Relaxed structures from a DFT study of Mn on Ga's site at the threading edge (a-type) dislocation in GaN (P63mc)

They can include metastable forms and reference structures, such as a clean host or a free molecule. Learned potentials proposed many of the starting structures, and made any amorphous part.

The defect in the dipole's cell (Ga339MnN340, charge +1, net moment 3 μB), relaxed in r2SCAN:
680
Lattice="27.1054 0 -0.0001 1.511 27.6512 -0.0001 0 0 10.3674" pbc="T T T"
Ga 19.522 7.012 -0.001
Ga 17.972 9.804 0.004
Ga 21.074 9.769 0.005
Ga 24.166 9.848 0.004
Ga 14.909 9.945 0.002
Ga 27.196 10.045 0.001
Ga 11.894 10.132 -0.001
Ga 19.518 12.537 0.01
Ga 22.58 12.56 0.009
Ga 16.496 12.693 0.006
Ga 25.589 12.763 0.004
Ga 13.5 12.898 0.001
Ga 1.444 13.059 -0.001
Ga 21.036 15.25 0.014
Ga 18.055 15.421 0.011
Ga 24.019 15.462 0.009
Ga 15.078 15.665 0.004
Ga 26.979 15.769 0.003
Ga 12.079 15.865 0.001
Ga 2.894 15.976 0.002
Ga 9.046 16.017 0
Ga 5.968 16.058 0
Ga 19.649 18.124 0.013
Ga 22.415 18.111 0.001
Ga 16.73 18.42 0.006
Ga 25.324 18.481 0.01
Ga 13.701 18.608 0.002
Ga 1.266 18.686 0.005
Ga 10.624 18.749 0.001
Ga 4.374 18.798 0.001
Ga 7.505 18.817 0
Ga 23.189 21.139 0.002
Ga 26.491 21.338 0
Ga 2.649 21.49 0
Ga 24.544 23.918 0.003
Ga 27.947 24.103 0
Ga 26.14 26.668 0
Ga 2.443 26.843 -0.001
N 5.211 7.797 1.949
N 6.78 7.808 1.95
N 17.977 9.816 1.949
N 21.077 9.778 1.949
N 24.17 9.859 1.947
N 14.907 9.96 1.949
N 11.878 10.149 1.945
N 27.209 10.057 1.943
N 3.034 10.379 1.923
N 8.943 10.421 1.922
N 5.987 10.653 1.898
N 19.525 12.559 1.946
N 22.571 12.581 1.944
N 16.508 12.715 1.947
N 25.577 12.781 1.943
N 13.511 12.92 1.946
N 1.432 13.072 1.938
N 10.534 13.14 1.937
N 4.436 13.297 1.928
N 7.526 13.318 1.928
N 21.03 15.287 1.936
N 18.062 15.447 1.946
N 24.009 15.482 1.941
N 15.089 15.688 1.948
N 26.964 15.79 1.944
N 12.091 15.884 1.943
N 2.88 15.995 1.94
N 9.058 16.035 1.939
N 5.967 16.073 1.939
N 22.448 18.128 1.924
N 16.704 18.435 1.945
N 25.34 18.503 1.946
N 13.693 18.624 1.945
N 1.271 18.699 1.945
N 4.376 18.804 1.945
N 7.508 18.823 1.945
N 10.626 18.759 1.945
N 18.679 21.132 1.879
N 15.516 21.299 1.945
N 19.521 1.532 1.962
N 16.193 1.587 1.962
N 22.858 1.575 1.963
N 12.821 1.743 1.962
N 26.249 1.723 1.962
N 2.559 1.908 1.965
N 9.423 1.923 1.965
N 5.995 2.085 1.972
N 17.881 4.279 1.958
N 21.165 4.264 1.958
N 24.473 4.335 1.959
N 14.586 4.372 1.959
N 0.73 4.494 1.962
N 11.243 4.535 1.962
N 4.168 4.706 1.97
N 7.818 4.726 1.971
N 19.524 7.009 1.954
N 22.734 7.03 1.954
N 16.322 7.075 1.954
N 25.956 7.145 1.954
N 13.121 7.215 1.955
N 2.092 7.361 1.951
N 9.892 7.414 1.951
N 19.611 18.17 1.959
N 23.328 21.145 1.951
N 26.533 21.337 1.952
N 12.326 21.447 1.95
N 2.66 21.481 1.953
N 9.116 21.537 1.951
N 5.892 21.55 1.952
N 21.032 23.648 1.978
N 17.535 23.866 1.967
N 24.541 23.885 1.969
N 14.146 24.058 1.958
N 27.946 24.076 1.961
N 4.194 24.22 1.959
N 10.812 24.208 1.958
N 7.506 24.266 1.958
N 19.352 26.462 1.967
N 22.714 26.462 1.968
N 15.948 26.629 1.963
N 26.135 26.63 1.964
N 2.439 26.81 1.962
N 12.558 26.811 1.961
N 5.83 26.965 1.964
N 9.181 26.965 1.964
Ga 17.85 0.679 2.589
Ga 21.194 0.678 2.589
Ga 14.473 0.826 2.589
Ga 24.585 0.823 2.591
Ga 0.888 0.999 2.592
Ga 11.085 1.003 2.59
Ga 4.308 1.17 2.589
Ga 7.681 1.172 2.588
Ga 16.216 3.44 2.589
Ga 19.52 3.383 2.59
Ga 22.832 3.424 2.59
Ga 12.881 3.587 2.589
Ga 26.186 3.564 2.59
Ga 2.484 3.75 2.594
Ga 9.498 3.769 2.594
Ga 5.995 3.966 2.595
Ga 17.907 6.123 2.592
Ga 21.135 6.107 2.592
Ga 14.684 6.217 2.591
Ga 24.375 6.176 2.591
Ga 0.53 6.331 2.59
Ga 11.448 6.378 2.589
Ga 3.82 6.531 2.59
Ga 8.174 6.553 2.591
Ga 19.518 8.845 2.597
Ga 16.399 8.915 2.596
Ga 22.651 8.866 2.597
Ga 25.759 8.979 2.596
Ga 13.323 9.059 2.595
Ga 1.701 9.187 2.595
Ga 10.29 9.247 2.595
Ga 4.61 9.555 2.587
Ga 7.377 9.572 2.587
Ga 17.976 11.644 2.6
Ga 21.057 11.601 2.601
Ga 24.133 11.686 2.598
Ga 14.945 11.802 2.596
Ga 27.151 11.898 2.593
Ga 11.945 11.999 2.592
Ga 3.006 12.2 2.59
Ga 8.972 12.242 2.59
Ga 5.987 12.408 2.589
Ga 19.509 14.363 2.608
Ga 22.576 14.388 2.603
Ga 16.501 14.543 2.598
Ga 25.579 14.609 2.595
Ga 13.523 14.765 2.593
Ga 1.435 14.901 2.592
Ga 10.529 14.971 2.591
Ga 4.444 15.101 2.592
Ga 7.506 15.122 2.591
Ga 21.037 17.056 2.612
Ga 18.059 17.249 2.606
Ga 24.006 17.291 2.597
Ga 15.128 17.529 2.595
Ga 26.928 17.623 2.596
Ga 12.115 17.72 2.591
Ga 2.855 17.816 2.593
Ga 5.949 17.893 2.591
Ga 9.051 17.858 2.591
Ga 22.065 19.882 2.553
Ga 16.987 20.257 2.572
Ga 25.032 20.313 2.587
Ga 13.865 20.454 2.584
Ga 28.2 20.52 2.587
Ga 4.298 20.63 2.588
Ga 10.694 20.589 2.586
Ga 7.502 20.651 2.588
Ga 19.195 22.93 2.583
Ga 22.888 22.946 2.598
Ga 15.768 23.123 2.584
Ga 26.31 23.158 2.59
Ga 2.558 23.311 2.588
Ga 12.435 23.28 2.585
Ga 5.863 23.384 2.588
Ga 9.144 23.372 2.587
Ga 21.033 25.561 2.587
Ga 17.606 25.718 2.586
Ga 24.469 25.729 2.589
Ga 14.208 25.896 2.588
Ga 27.884 25.911 2.59
Ga 4.166 26.061 2.589
Ga 7.506 26.111 2.588
Ga 10.837 26.052 2.588
Mn 19.672 19.855 2.767
N 17.911 6.127 4.545
N 21.128 6.114 4.545
N 14.709 6.217 4.543
N 24.349 6.181 4.544
N 0.448 6.323 4.539
N 11.534 6.364 4.54
N 3.562 6.49 4.519
N 8.437 6.51 4.52
N 19.515 8.842 4.541
N 16.402 8.906 4.54
N 22.644 8.862 4.54
N 13.341 9.043 4.537
N 25.742 8.968 4.536
N 1.662 9.167 4.53
N 10.333 9.224 4.531
N 4.539 9.54 4.499
N 7.453 9.556 4.5
N 17.968 11.631 4.539
N 21.056 11.593 4.539
N 24.141 11.671 4.536
N 14.939 11.785 4.537
N 27.158 11.881 4.533
N 11.943 11.98 4.535
N 3.003 12.194 4.522
N 8.979 12.236 4.522
N 5.989 12.373 4.51
N 19.5 14.347 4.538
N 22.59 14.365 4.533
N 16.495 14.529 4.536
N 25.592 14.595 4.533
N 13.519 14.749 4.538
N 1.442 14.891 4.531
N 10.524 14.96 4.532
N 4.451 15.085 4.527
N 7.5 15.106 4.527
N 21.048 17.002 4.521
N 18.091 17.244 4.532
N 23.998 17.281 4.523
N 15.155 17.52 4.54
N 26.917 17.613 4.538
N 12.124 17.71 4.538
N 2.852 17.808 4.536
N 9.05 17.85 4.536
N 5.947 17.887 4.535
N 21.852 19.847 4.538
N 17.143 20.251 4.537
N 24.928 20.305 4.543
N 13.912 20.451 4.544
N 28.169 20.522 4.546
N 4.289 20.635 4.544
N 10.706 20.59 4.544
N 7.502 20.656 4.543
N 12.443 23.292 4.55
N 5.861 23.4 4.549
N 9.146 23.386 4.549
N 17.847 0.697 4.556
N 21.196 0.699 4.556
N 14.473 0.849 4.553
N 24.584 0.851 4.554
N 0.886 1.028 4.555
N 11.087 1.026 4.555
N 4.313 1.203 4.56
N 7.676 1.202 4.559
N 19.519 3.397 4.551
N 22.829 3.442 4.551
N 16.217 3.454 4.551
N 12.889 3.602 4.551
N 26.177 3.584 4.551
N 2.47 3.765 4.558
N 9.513 3.779 4.558
N 5.996 4.025 4.571
N 20.302 19.815 4.573
N 19.216 22.927 4.559
N 22.855 22.953 4.568
N 15.788 23.128 4.552
N 26.292 23.17 4.557
N 2.551 23.33 4.552
N 21.032 25.577 4.564
N 17.608 25.738 4.554
N 24.465 25.754 4.556
N 14.211 25.917 4.553
N 27.88 25.938 4.554
N 4.168 26.089 4.555
N 7.505 26.132 4.553
N 10.835 26.076 4.554
Ga 4.885 7.715 5.083
Ga 7.111 7.731 5.084
Ga 16.188 1.615 5.18
Ga 19.521 1.557 5.181
Ga 22.861 1.605 5.181
Ga 12.819 1.769 5.18
Ga 26.249 1.754 5.181
Ga 2.556 1.934 5.181
Ga 9.426 1.946 5.18
Ga 5.995 2.121 5.178
Ga 17.881 4.293 5.18
Ga 21.163 4.281 5.18
Ga 14.591 4.386 5.178
Ga 24.467 4.353 5.179
Ga 0.712 4.508 5.176
Ga 11.262 4.545 5.175
Ga 4.122 4.735 5.182
Ga 7.866 4.753 5.182
Ga 19.522 7.012 5.183
Ga 22.721 7.033 5.182
Ga 16.332 7.075 5.181
Ga 25.912 7.144 5.179
Ga 13.165 7.211 5.178
Ga 1.947 7.351 5.178
Ga 10.042 7.401 5.178
Ga 17.972 9.803 5.188
Ga 21.074 9.768 5.189
Ga 24.167 9.846 5.188
Ga 14.909 9.944 5.185
Ga 27.196 10.043 5.184
Ga 11.894 10.132 5.183
Ga 3.013 10.376 5.177
Ga 8.968 10.417 5.177
Ga 5.99 10.575 5.165
Ga 19.518 12.534 5.196
Ga 22.582 12.555 5.194
Ga 16.494 12.691 5.19
Ga 25.591 12.761 5.187
Ga 13.499 12.897 5.185
Ga 1.445 13.058 5.183
Ga 10.526 13.126 5.182
Ga 4.452 13.267 5.181
Ga 7.514 13.288 5.18
Ga 21.043 15.235 5.208
Ga 18.05 15.411 5.201
Ga 24.026 15.455 5.194
Ga 15.077 15.663 5.189
Ga 26.982 15.768 5.187
Ga 12.079 15.865 5.185
Ga 2.895 15.976 5.185
Ga 9.046 16.017 5.184
Ga 5.968 16.058 5.183
Ga 19.653 18.042 5.239
Ga 22.437 18.082 5.212
Ga 16.733 18.413 5.198
Ga 25.332 18.479 5.195
Ga 13.701 18.607 5.187
Ga 1.27 18.686 5.188
Ga 10.624 18.749 5.185
Ga 4.376 18.798 5.185
Ga 7.506 18.817 5.184
Ga 18.814 21.134 5.207
Ga 23.241 21.146 5.193
Ga 15.568 21.293 5.181
Ga 26.501 21.336 5.184
Ga 12.339 21.449 5.181
Ga 2.651 21.49 5.182
Ga 9.117 21.543 5.181
Ga 5.89 21.558 5.182
Ga 21.04 23.707 5.194
Ga 17.523 23.904 5.184
Ga 24.549 23.922 5.191
Ga 14.142 24.08 5.181
Ga 27.949 24.103 5.185
Ga 4.196 24.243 5.182
Ga 10.808 24.228 5.181
Ga 7.506 24.285 5.181
Ga 19.347 26.498 5.181
Ga 22.721 26.501 5.182
Ga 15.94 26.664 5.182
Ga 26.141 26.668 5.184
Ga 2.443 26.843 5.183
Ga 12.553 26.839 5.181
Ga 5.835 26.993 5.181
Ga 9.175 26.992 5.18
N 19.521 1.532 7.145
N 16.192 1.588 7.146
N 22.858 1.575 7.147
N 12.819 1.745 7.145
N 26.25 1.725 7.146
N 2.56 1.908 7.149
N 9.423 1.924 7.148
N 17.881 4.279 7.142
N 21.165 4.264 7.142
N 24.473 4.335 7.143
N 14.586 4.372 7.143
N 0.731 4.494 7.145
N 11.243 4.535 7.146
N 19.524 7.009 7.138
N 22.734 7.03 7.138
N 16.322 7.075 7.138
N 25.956 7.144 7.138
N 13.12 7.214 7.138
N 2.093 7.361 7.134
N 9.892 7.414 7.135
N 5.212 7.797 7.132
N 6.78 7.808 7.133
N 17.977 9.816 7.133
N 21.077 9.778 7.133
N 24.17 9.858 7.131
N 14.906 9.958 7.132
N 11.878 10.148 7.128
N 27.21 10.055 7.127
N 3.034 10.379 7.106
N 8.943 10.421 7.106
N 5.988 10.652 7.082
N 19.526 12.559 7.13
N 22.573 12.58 7.128
N 16.504 12.708 7.131
N 25.58 12.776 7.127
N 13.51 12.919 7.13
N 1.434 13.07 7.121
N 10.533 13.139 7.121
N 4.436 13.297 7.112
N 7.526 13.318 7.112
N 21.037 15.29 7.125
N 18.049 15.432 7.133
N 24.02 15.472 7.125
N 15.086 15.687 7.132
N 26.97 15.786 7.128
N 12.089 15.883 7.127
N 2.883 15.994 7.123
N 9.058 16.035 7.123
N 5.968 16.072 7.122
N 19.575 18.101 7.129
N 22.483 18.121 7.116
N 16.7 18.439 7.133
N 25.358 18.501 7.131
N 13.688 18.624 7.129
N 1.28 18.698 7.129
N 4.38 18.804 7.128
N 7.509 18.823 7.128
N 10.625 18.759 7.128
N 18.596 21.151 7.119
N 23.462 21.176 7.119
N 15.499 21.299 7.131
N 26.572 21.342 7.135
N 12.32 21.448 7.134
N 2.673 21.484 7.135
N 9.115 21.538 7.135
N 5.896 21.551 7.135
N 17.519 23.884 7.147
N 14.141 24.061 7.142
N 27.952 24.081 7.145
N 4.196 24.222 7.143
N 10.811 24.21 7.142
N 7.507 24.267 7.142
N 15.944 26.635 7.146
N 26.139 26.636 7.148
N 2.441 26.812 7.146
N 12.557 26.813 7.145
N 5.83 26.966 7.148
N 9.181 26.966 7.148
N 5.995 2.086 7.155
N 4.168 4.707 7.154
N 7.818 4.726 7.154
N 21.033 23.642 7.165
N 24.554 23.901 7.154
N 19.351 26.462 7.152
N 22.715 26.463 7.152
Ga 19.922 19.931 7.68
Ga 22.151 19.948 7.685
Ga 17.85 0.679 7.772
Ga 21.193 0.678 7.773
Ga 14.472 0.829 7.773
Ga 24.586 0.826 7.775
Ga 0.889 1.001 7.775
Ga 11.085 1.004 7.774
Ga 4.308 1.17 7.772
Ga 7.68 1.172 7.772
Ga 16.216 3.44 7.773
Ga 19.52 3.383 7.774
Ga 22.832 3.425 7.774
Ga 12.88 3.589 7.773
Ga 26.187 3.565 7.774
Ga 2.484 3.751 7.778
Ga 9.498 3.769 7.777
Ga 5.995 3.966 7.779
Ga 17.907 6.123 7.776
Ga 21.135 6.107 7.776
Ga 14.684 6.217 7.774
Ga 24.375 6.176 7.775
Ga 0.531 6.331 7.773
Ga 11.448 6.378 7.773
Ga 3.82 6.531 7.774
Ga 8.174 6.554 7.775
Ga 19.519 8.846 7.781
Ga 16.399 8.915 7.78
Ga 22.651 8.866 7.781
Ga 25.759 8.979 7.78
Ga 13.322 9.058 7.779
Ga 1.702 9.186 7.779
Ga 10.29 9.247 7.778
Ga 4.611 9.554 7.771
Ga 7.378 9.571 7.77
Ga 17.977 11.644 7.784
Ga 21.058 11.602 7.785
Ga 24.134 11.686 7.782
Ga 14.943 11.798 7.78
Ga 27.154 11.895 7.777
Ga 11.944 11.998 7.775
Ga 3.008 12.198 7.774
Ga 8.972 12.242 7.773
Ga 5.987 12.408 7.773
Ga 19.51 14.368 7.79
Ga 22.578 14.389 7.787
Ga 16.495 14.535 7.784
Ga 25.586 14.603 7.78
Ga 13.521 14.765 7.777
Ga 1.439 14.899 7.776
Ga 10.528 14.97 7.774
Ga 4.446 15.1 7.776
Ga 7.506 15.121 7.775
Ga 21.039 17.077 7.792
Ga 18.052 17.242 7.797
Ga 24.021 17.283 7.784
Ga 15.126 17.53 7.777
Ga 26.938 17.62 7.779
Ga 12.113 17.719 7.775
Ga 2.86 17.815 7.777
Ga 5.951 17.892 7.775
Ga 9.051 17.857 7.774
Ga 16.98 20.261 7.776
Ga 25.082 20.316 7.782
Ga 13.858 20.455 7.769
Ga 28.22 20.521 7.773
Ga 4.305 20.63 7.772
Ga 10.691 20.589 7.771
Ga 7.503 20.652 7.772
Ga 19.168 22.93 7.769
Ga 22.907 22.939 7.777
Ga 15.764 23.124 7.765
Ga 26.318 23.16 7.77
Ga 2.561 23.313 7.771
Ga 12.433 23.281 7.769
Ga 5.864 23.385 7.771
Ga 9.144 23.372 7.771
Ga 21.033 25.557 7.77
Ga 17.6 25.724 7.772
Ga 24.473 25.737 7.775
Ga 14.206 25.898 7.772
Ga 27.886 25.914 7.774
Ga 4.167 26.063 7.773
Ga 7.506 26.111 7.772
Ga 10.837 26.053 7.771
N 17.847 0.699 9.74
N 21.196 0.7 9.74
N 14.473 0.849 9.737
N 24.584 0.851 9.738
N 0.886 1.028 9.739
N 11.087 1.026 9.739
N 4.312 1.203 9.744
N 7.676 1.202 9.743
N 19.519 3.398 9.735
N 22.829 3.443 9.735
N 16.217 3.454 9.734
N 12.889 3.602 9.735
N 26.177 3.584 9.735
N 2.47 3.765 9.742
N 9.513 3.779 9.742
N 17.911 6.128 9.729
N 21.128 6.114 9.729
N 14.709 6.217 9.727
N 24.349 6.181 9.727
N 0.448 6.323 9.723
N 11.534 6.365 9.723
N 3.562 6.49 9.703
N 8.437 6.51 9.704
N 19.516 8.843 9.725
N 16.402 8.907 9.723
N 22.644 8.862 9.724
N 13.341 9.043 9.721
N 25.742 8.969 9.72
N 1.662 9.168 9.714
N 10.333 9.224 9.715
N 4.538 9.54 9.683
N 7.453 9.556 9.683
N 17.968 11.632 9.723
N 21.056 11.594 9.723
N 24.139 11.674 9.72
N 14.939 11.786 9.722
N 27.157 11.883 9.718
N 11.943 11.98 9.719
N 3.002 12.195 9.706
N 8.979 12.236 9.706
N 5.988 12.373 9.693
N 19.499 14.348 9.72
N 22.585 14.371 9.718
N 16.497 14.532 9.723
N 25.587 14.598 9.719
N 13.519 14.749 9.722
N 1.441 14.892 9.716
N 10.523 14.96 9.716
N 4.45 15.085 9.711
N 7.499 15.106 9.71
N 21.027 17.017 9.71
N 18.095 17.253 9.73
N 23.984 17.289 9.714
N 15.152 17.52 9.723
N 26.913 17.615 9.722
N 12.123 17.711 9.722
N 2.85 17.809 9.72
N 5.946 17.887 9.719
N 9.049 17.85 9.72
N 20.249 19.859 9.717
N 21.81 19.867 9.734
N 17.145 20.252 9.73
N 24.915 20.31 9.742
N 13.913 20.453 9.73
N 28.166 20.523 9.733
N 4.287 20.636 9.729
N 10.707 20.591 9.728
N 7.501 20.656 9.727
N 19.218 22.946 9.736
N 22.854 22.958 9.748
N 15.79 23.13 9.736
N 26.291 23.171 9.739
N 2.55 23.33 9.736
N 12.443 23.293 9.734
N 5.86 23.4 9.733
N 9.146 23.386 9.733
N 21.034 25.584 9.747
N 17.607 25.738 9.741
N 24.465 25.755 9.743
N 14.211 25.917 9.737
N 27.88 25.938 9.739
N 4.168 26.089 9.739
N 7.505 26.132 9.737
N 10.835 26.076 9.738
N 5.996 4.025 9.755
Ga 4.884 7.715 10.267
Ga 7.111 7.731 10.268
Ga 5.99 10.576 10.349
Ga 18.873 21.12 10.334
Ga 16.188 1.615 10.364
Ga 19.521 1.557 10.364
Ga 22.861 1.606 10.365
Ga 12.819 1.769 10.364
Ga 26.249 1.754 10.365
Ga 2.556 1.934 10.365
Ga 9.426 1.946 10.364
Ga 5.995 2.121 10.362
Ga 17.881 4.294 10.364
Ga 21.163 4.281 10.364
Ga 14.591 4.386 10.362
Ga 24.467 4.354 10.363
Ga 0.712 4.508 10.36
Ga 11.262 4.545 10.359
Ga 4.122 4.735 10.366
Ga 7.866 4.753 10.366
Ga 22.721 7.034 10.366
Ga 16.332 7.075 10.365
Ga 25.912 7.145 10.363
Ga 13.166 7.211 10.361
Ga 1.947 7.352 10.362
Ga 10.042 7.401 10.361
Ga 3.013 10.376 10.361
Ga 8.968 10.417 10.361
Ga 10.526 13.126 10.366
Ga 4.451 13.268 10.365
Ga 7.513 13.288 10.364
Ga 15.581 21.292 10.357
Ga 12.341 21.45 10.364
Ga 9.117 21.543 10.365
Ga 5.889 21.558 10.366
Ga 21.036 23.713 10.364
Ga 17.532 23.897 10.365
Ga 14.145 24.079 10.364
Ga 4.196 24.243 10.366
Ga 10.808 24.228 10.364
Ga 7.506 24.284 10.365
Ga 19.346 26.499 10.363
Ga 22.721 26.502 10.365
Ga 15.941 26.662 10.365
Ga 12.553 26.839 10.365
Ga 5.834 26.993 10.364
Ga 9.175 26.992 10.364
